Relaxed structures: Fm-3m Ir(110) on C2/m TaAs2(20-1)

9 cells of Ir(110) on 4 of TaAs2(20-1), with [1-11] along [010]; the film is strained by +2.6% and −3.4% in the plane and +0.6% along its normal. The learned potential PET-MAD placed the film on the substrate, for up to three pairs of terminations. DFT then relaxed up to 6 Å on each side of the interface, with the rest of the substrate held and the rest of the film rigid, and the same atoms of each slab alone.

The interface (As48Ir81Ta24), relaxed in r2SCAN+rVV10:
153
Lattice="-6.8122 0 0 0 -13.6029 0 0 0 38.4" pbc="T T F"
As -6.811 -7.466 6.971
As -3.405 -7.466 6.971
As -5.108 -0.664 6.971
As -1.702 -0.664 6.971
As -6.811 -11.226 7.175
As -3.405 -11.226 7.175
As -5.108 -4.424 7.175
As -1.702 -4.424 7.175
Ta -5.112 -9.343 7.856
Ta -1.706 -9.343 7.856
Ta -3.409 -2.541 7.856
Ta -0.003 -2.541 7.856
Ta -3.407 -13.333 8.889
Ta 0 -13.333 8.889
Ta -5.11 -6.531 8.889
Ta -1.703 -6.531 8.889
As -5.111 -11.394 9.492
As -1.705 -11.394 9.492
As -3.408 -4.592 9.492
As -0.002 -4.592 9.492
As -6.811 -8.493 9.753
As -3.405 -8.493 9.753
As -5.108 -1.692 9.753
As -1.702 -1.692 9.753
As -3.406 -13.6 11.615
As 0 -13.6 11.615
As -5.109 -6.798 11.615
As -1.703 -6.798 11.615
As -5.109 -10.709 11.835
As -1.703 -10.709 11.835
As -3.406 -3.907 11.835
As 0 -3.907 11.835
Ta -3.406 -8.758 12.435
Ta 0 -8.758 12.435
Ta -5.109 -1.956 12.435
Ta -1.703 -1.956 12.435
Ta -5.109 -12.76 13.538
Ta -1.703 -12.76 13.538
Ta -3.406 -5.959 13.538
Ta 0 -5.959 13.538
As -3.406 -10.809 14.138
As 0 -10.809 14.138
As -5.109 -4.008 14.138
As -1.703 -4.008 14.138
As -5.11 -7.912 14.342
As -3.404 -1.109 14.349
As -0.003 -1.104 14.35
As -1.706 -7.905 14.357
As -5.107 -12.996 16.22
As -1.715 -13.011 16.319
As -3.4 -6.225 16.268
As -0.032 -6.206 16.261
As -3.388 -10.154 16.491
As -0.044 -10.158 16.494
As -5.103 -3.328 16.46
As -1.738 -3.346 16.515
Ta -5.139 -8.2 17.005
Ta -3.405 -1.371 17.022
Ta -6.8 -1.346 17.035
Ta -1.7 -8.201 17.054
Ta -0.042 -12.214 18.234
Ta -3.439 -12.131 18.234
Ta -5.154 -5.359 18.198
Ta -1.733 -5.376 18.255
As -5.19 -10.232 18.711
As -0.023 -3.406 18.747
As -3.439 -7.402 18.837
As -5.08 -0.499 18.8
As -6.791 -7.335 18.934
As -3.472 -3.386 18.872
As -1.776 -0.864 19.184
As -1.657 -10.014 19.438
Ir -1.681 -12.336 20.404
Ir -1.622 -3.172 20.598
Ir -3.815 -10.714 20.665
Ir -6.215 -9.205 20.689
Ir -1.667 -7.674 20.675
Ir -3.887 -6.101 20.74
Ir -6.119 -4.637 20.74
Ir -3.878 -1.66 20.676
Ir -6.223 -0.061 20.801
Ir -3.945 -12.97 22.049
Ir -1.593 -5.398 22.048
Ir -6.099 -11.434 22.084
Ir -1.611 -9.983 22.081
Ir -3.941 -8.416 22.052
Ir -6.152 -6.913 22.065
Ir -3.939 -3.883 22.098
Ir -6.15 -2.38 22.074
Ir -1.604 -0.86 22.078
Ir -1.652 -12.215 23.389
Ir -3.863 -10.68 23.374
Ir -6.189 -9.186 23.409
Ir -1.632 -7.678 23.392
Ir -3.879 -6.158 23.393
Ir -6.178 -4.643 23.425
Ir -1.647 -3.143 23.376
Ir -3.872 -1.614 23.4
Ir -6.176 -0.116 23.433
Ir -3.906 -12.956 24.781
Ir -6.162 -11.444 24.788
Ir -1.632 -9.947 24.786
Ir -3.901 -8.427 24.78
Ir -6.165 -6.916 24.789
Ir -1.62 -5.409 24.766
Ir -3.899 -3.892 24.79
Ir -6.165 -2.383 24.796
Ir -1.62 -0.872 24.776
Ir -1.626 -12.206 26.149
Ir -3.897 -10.694 26.149
Ir -6.168 -9.183 26.149
Ir -1.626 -7.671 26.149
Ir -3.897 -6.16 26.149
Ir -6.168 -4.649 26.149
Ir -1.626 -3.137 26.149
Ir -3.897 -1.626 26.149
Ir -6.168 -0.114 26.149
Ir -3.899 -12.961 27.47
Ir -6.17 -11.45 27.47
Ir -1.629 -9.938 27.47
Ir -3.899 -8.427 27.47
Ir -6.17 -6.916 27.47
Ir -1.629 -5.404 27.47
Ir -3.899 -3.893 27.47
Ir -6.17 -2.381 27.47
Ir -1.629 -0.87 27.47
Ir -1.623 -12.206 28.855
Ir -3.894 -10.694 28.855
Ir -6.165 -9.183 28.855
Ir -1.623 -7.671 28.855
Ir -3.894 -6.16 28.855
Ir -6.165 -4.649 28.855
Ir -1.623 -3.137 28.855
Ir -3.894 -1.626 28.855
Ir -6.165 -0.114 28.855
Ir -3.894 -12.962 30.256
Ir -6.165 -11.45 30.256
Ir -1.623 -9.939 30.256
Ir -3.894 -8.427 30.256
Ir -6.165 -6.916 30.256
Ir -1.623 -5.404 30.256
Ir -3.894 -3.893 30.256
Ir -6.165 -2.381 30.256
Ir -1.623 -0.87 30.256
Ir -1.622 -12.207 31.47
Ir -3.892 -10.695 31.47
Ir -6.163 -9.184 31.47
Ir -1.622 -7.673 31.47
Ir -3.892 -6.161 31.47
Ir -6.163 -4.65 31.47
Ir -1.622 -3.138 31.47
Ir -3.892 -1.627 31.47
Ir -6.163 -0.115 31.47

The strained slab of Fm-3m Ir(110) alone (Ir81), relaxed in r2SCAN+rVV10:
81
Lattice="-6.8122 0 0 0 -13.6029 0 0 0 24" pbc="T T F"
Ir -1.632 -12.201 6.671
Ir -3.904 -10.689 6.671
Ir -6.174 -9.177 6.671
Ir -1.632 -7.666 6.672
Ir -3.904 -6.155 6.671
Ir -6.174 -4.643 6.671
Ir -1.633 -3.131 6.671
Ir -3.903 -1.62 6.671
Ir -6.174 -0.108 6.671
Ir -3.905 -12.954 7.89
Ir -6.176 -11.443 7.89
Ir -1.635 -9.932 7.888
Ir -3.905 -8.421 7.891
Ir -6.176 -6.909 7.89
Ir -1.635 -5.397 7.89
Ir -3.906 -3.886 7.89
Ir -6.176 -2.375 7.889
Ir -1.635 -0.863 7.89
Ir -1.638 -12.199 9.28
Ir -3.91 -10.688 9.28
Ir -6.18 -9.176 9.28
Ir -1.638 -7.665 9.281
Ir -3.909 -6.153 9.28
Ir -6.18 -4.642 9.28
Ir -1.639 -3.13 9.28
Ir -3.909 -1.619 9.28
Ir -6.18 -0.108 9.28
Ir -3.909 -12.955 10.664
Ir -6.18 -11.444 10.664
Ir -1.639 -9.932 10.664
Ir -3.909 -8.421 10.664
Ir -6.181 -6.909 10.664
Ir -1.639 -5.398 10.664
Ir -3.909 -3.886 10.665
Ir -6.18 -2.375 10.664
Ir -1.639 -0.864 10.664
Ir -1.638 -12.199 12.008
Ir -3.909 -10.688 12.008
Ir -6.179 -9.176 12.008
Ir -1.638 -7.665 12.008
Ir -3.909 -6.153 12.008
Ir -6.179 -4.642 12.008
Ir -1.638 -3.131 12.008
Ir -3.909 -1.619 12.008
Ir -6.179 -0.108 12.008
Ir -3.911 -12.955 13.33
Ir -6.182 -11.443 13.33
Ir -1.64 -9.932 13.33
Ir -3.911 -8.42 13.33
Ir -6.182 -6.909 13.33
Ir -1.64 -5.398 13.33
Ir -3.911 -3.886 13.33
Ir -6.182 -2.375 13.33
Ir -1.64 -0.863 13.33
Ir -1.635 -12.199 14.714
Ir -3.906 -10.688 14.714
Ir -6.177 -9.176 14.714
Ir -1.635 -7.665 14.714
Ir -3.906 -6.154 14.714
Ir -6.177 -4.642 14.714
Ir -1.635 -3.131 14.714
Ir -3.906 -1.619 14.714
Ir -6.177 -0.108 14.714
Ir -3.906 -12.955 16.115
Ir -6.177 -11.444 16.115
Ir -1.635 -9.932 16.115
Ir -3.906 -8.421 16.115
Ir -6.177 -6.909 16.115
Ir -1.635 -5.398 16.115
Ir -3.906 -3.886 16.115
Ir -6.177 -2.375 16.115
Ir -1.635 -0.864 16.115
Ir -1.633 -12.2 17.329
Ir -3.904 -10.689 17.329
Ir -6.175 -9.177 17.329
Ir -1.633 -7.666 17.329
Ir -3.904 -6.155 17.329
Ir -6.175 -4.643 17.329
Ir -1.633 -3.132 17.329
Ir -3.904 -1.62 17.329
Ir -6.175 -0.109 17.329
